Relaxed point defects in Ti2CN (P4/mmm)

Each is one defect in a periodic cell, named by the atoms that it adds and removes. Nearby atoms may have rearranged, and its site needn't be the most stable one. Unless it was free, the lattice is the bulk crystal's, which may come from another functional.

Fe in place of one Ti atom (C18FeN18Ti35, net moment 3.7 μB), relaxed in r2SCAN:
72
Lattice="-3.0246 -3.0246 8.5501 6.0492 -6.0492 4.2751 3.0246 9.0738 0" pbc="T T T"
Fe 0 0 0
N 1.512 4.537 0
C 3.025 -3.025 2.138
Ti 1.503 -1.503 2.114
C -0.002 0.001 2.143
C 3.018 0.001 2.131
Ti 1.508 1.509 2.116
Ti 4.537 1.512 2.138
C 3.027 3.029 2.14
Ti 1.512 4.537 2.126
Ti 4.543 4.544 2.146
C 3.023 6.056 2.133
N 4.492 -4.497 4.276
Ti 6.046 -3.056 4.275
Ti 3.008 -2.996 4.276
N -1.512 -1.512 4.275
N 1.501 -1.511 4.274
N 4.532 -1.519 4.273
Ti 0.013 0.003 4.275
Ti 3.008 0 4.269
Ti 6.021 -0.018 4.272
N 1.509 1.519 4.273
N 4.538 1.514 4.273
N 7.519 1.468 4.275
Ti 0 3.025 4.275
Ti 3.024 3.016 4.273
Ti 6.08 3.026 4.277
N 1.516 4.536 4.275
N 4.532 4.538 4.275
Ti 3.013 6.064 4.276
Ti 1.512 -4.537 6.413
Ti 4.542 -4.543 6.4
C -0.005 -3.024 6.417
C 3.02 -3.023 6.416
C 6.048 -3.03 6.408
Ti -1.517 -1.516 6.434
Ti 1.507 -1.506 6.427
Ti 4.53 -1.518 6.407
C 0.002 0.005 6.412
C 3.025 0 6.413
C 6.047 -0.005 6.413
Ti 1.519 1.518 6.418
Ti 4.542 1.506 6.399
Ti 7.567 1.516 6.391
C 0.001 3.03 6.417
C 3.029 3.023 6.409
C 6.055 3.024 6.408
Ti 1.507 4.543 6.426
Ti 3.037 -6.064 8.549
N 1.517 -4.538 8.55
Ti -0.031 -3.026 8.549
Ti 3.041 2.996 8.549
N 1.557 4.497 8.549
N 4.533 -4.536 8.55
Ti 3.026 -3.016 8.552
N -1.47 -1.468 8.55
N 1.511 -1.514 8.552
N 4.54 -1.519 8.552
Ti 0.028 0.018 8.553
Ti 3.041 0 8.556
Ti 6.037 -0.003 8.551
N 1.518 1.519 8.552
N 4.548 1.511 8.551
Ti 0.004 3.056 8.55
C 3.026 -6.056 10.692
Ti 1.506 -4.544 10.679
Ti 4.537 -4.537 10.699
C 3.022 -3.029 10.685
Ti 4.541 -1.509 10.709
C 3.032 -0.001 10.694
C 6.051 -0.001 10.682
Ti 4.546 1.503 10.711

Fe in place of one C atom (C17FeN18Ti36), relaxed in r2SCAN:
72
Lattice="-3.0246 -3.0246 8.5501 6.0492 -6.0492 4.2751 3.0246 9.0738 0" pbc="T T T"
N 1.512 4.538 -0.001
Ti 1.583 -1.58 2.136
Fe 0 0 2.138
C 3.043 0 2.138
Ti 1.584 1.58 2.139
C 3.038 3.033 2.139
Ti 1.512 4.537 2.138
Ti 4.541 4.531 2.137
C 3.028 6.035 2.137
N 4.522 -4.524 4.254
Ti 3.025 -3.025 4.275
Ti 6.048 -3.035 4.287
N 1.527 -1.526 4.296
N 4.536 -1.513 4.275
Ti -0.002 0.002 4.35
Ti 3.016 0 4.27
Ti 6.043 -0.01 4.266
N 1.531 1.531 4.295
N 4.537 1.512 4.275
N 7.542 1.493 4.255
Ti 3.03 3.035 4.284
Ti 6.058 3.025 4.28
N 1.512 4.536 4.276
N 4.538 4.537 4.275
Ti 3.026 6.059 4.263
Ti 4.466 -4.469 6.414
C -0.002 -3.024 6.413
C 3.011 -3.015 6.416
C 6.046 -3.01 6.413
Ti -1.512 -1.512 6.413
Ti 1.511 -1.511 6.424
Ti 4.533 -1.506 6.413
C 0 0.003 6.422
C 3.02 0.001 6.416
C 6.036 -0.008 6.411
Ti 7.489 1.445 6.411
Ti 1.516 1.521 6.422
Ti 4.525 1.516 6.407
C 0 3.025 6.413
C 3.024 3.027 6.41
C 6.03 3.025 6.412
Ti 1.518 4.532 6.398
Ti 4.523 4.536 6.412
Ti 3.032 -6.048 8.54
Ti 6.047 -3.034 8.539
N -1.493 -1.494 8.535
N 4.531 -1.511 8.549
Ti 0.006 0.008 8.549
N 4.535 1.507 8.548
Ti 3.032 3.021 8.537
N 1.532 4.518 8.529
N 1.512 -4.537 8.55
N 4.517 -4.518 8.571
Ti -0.008 -3.026 8.56
Ti 3.017 -3.021 8.563
N 1.514 -1.507 8.553
Ti 3.025 0 8.55
Ti 6.043 -0.008 8.551
N 1.518 1.511 8.552
N 7.542 1.494 8.565
Ti 0.002 3.034 8.561
C 3.026 -6.05 10.687
Ti 1.526 -4.536 10.688
Ti 4.532 -4.532 10.702
C 3.025 -3.027 10.69
Ti 1.525 -1.516 10.693
Ti 4.533 -1.521 10.678
C 3.029 -0.001 10.685
C 6.05 -0.003 10.678
Ti 4.539 1.511 10.676
C 3.038 3.015 10.685
Ti 6.051 -0.002 12.75

Fe in place of one N atom (C18FeN17Ti36, net moment 1.5 μB), relaxed in r2SCAN:
72
Lattice="-3.0246 -3.0246 8.5501 6.0492 -6.0492 4.2751 3.0246 9.0738 0" pbc="T T T"
Ti 1.513 -1.501 2.126
C -0.001 0 2.137
C 3.025 0.002 2.142
C 3.027 3.026 2.144
Ti 1.512 4.528 2.128
C 3.025 6.049 2.136
C 6.048 6.048 2.138
Ti 4.54 4.543 2.154
Ti 1.514 1.516 2.339
N 4.495 -4.538 4.276
Ti 2.996 -3.033 4.27
Ti 5.924 -2.91 4.274
N 1.51 -1.511 4.276
N 4.508 -1.486 4.279
N 7.557 -1.476 4.276
Ti 0 0 4.275
Ti 3.042 -0.02 4.281
Ti 6.061 0.022 4.274
N 1.514 1.516 4.322
N 4.533 1.514 4.282
N 7.53 1.49 4.271
Ti 8.958 2.909 4.272
Ti 3.034 3.049 4.28
Ti 6.028 3.037 4.273
N 1.512 4.537 4.275
N 4.536 4.535 4.276
Ti 3.045 6.031 4.269
Ti -1.514 -1.516 6.212
Ti 4.544 -4.535 6.402
C 0.002 -3.026 6.407
C 3.025 -3.025 6.413
C 6.047 -3.023 6.418
Ti 1.505 -1.514 6.423
Ti 4.533 -1.509 6.426
C 0.001 0 6.413
C 3.027 -0.001 6.416
C 6.047 0 6.411
Ti 1.518 1.516 6.393
Ti 4.537 1.512 6.413
Ti 7.556 1.509 6.433
C -0.001 3.025 6.415
C 3.027 3.024 6.414
C 6.047 3.025 6.409
Ti 1.513 4.546 6.422
Ti 4.541 4.533 6.399
Ti 3.007 -6.03 8.544
N 1.541 -4.564 8.546
N 4.539 -4.538 8.549
N 1.554 -1.511 8.549
N 4.538 -1.51 8.549
Ti 6.04 -0.025 8.545
N 4.541 1.511 8.543
N 7.56 1.509 8.503
N 1.516 4.5 8.549
Ti 0.125 -3.139 8.551
Ti 3.053 -3.016 8.555
Ti 6.029 -3.007 8.556
Fe -1.512 -1.512 8.55
Ti 3.046 -0.013 8.552
Ti 0.116 0.116 8.553
N 1.543 1.534 8.554
Ti 0 3.025 8.55
Ti 3.013 3.002 8.551
C 3.025 -6.051 10.683
Ti 1.512 -4.537 10.688
Ti 4.536 -4.548 10.699
C 3.026 -3.023 10.687
Ti 1.505 -1.51 10.681
Ti 4.534 -1.519 10.671
C 3.025 0 10.688
C 6.047 -0.002 10.681
Ti 4.544 1.51 10.694
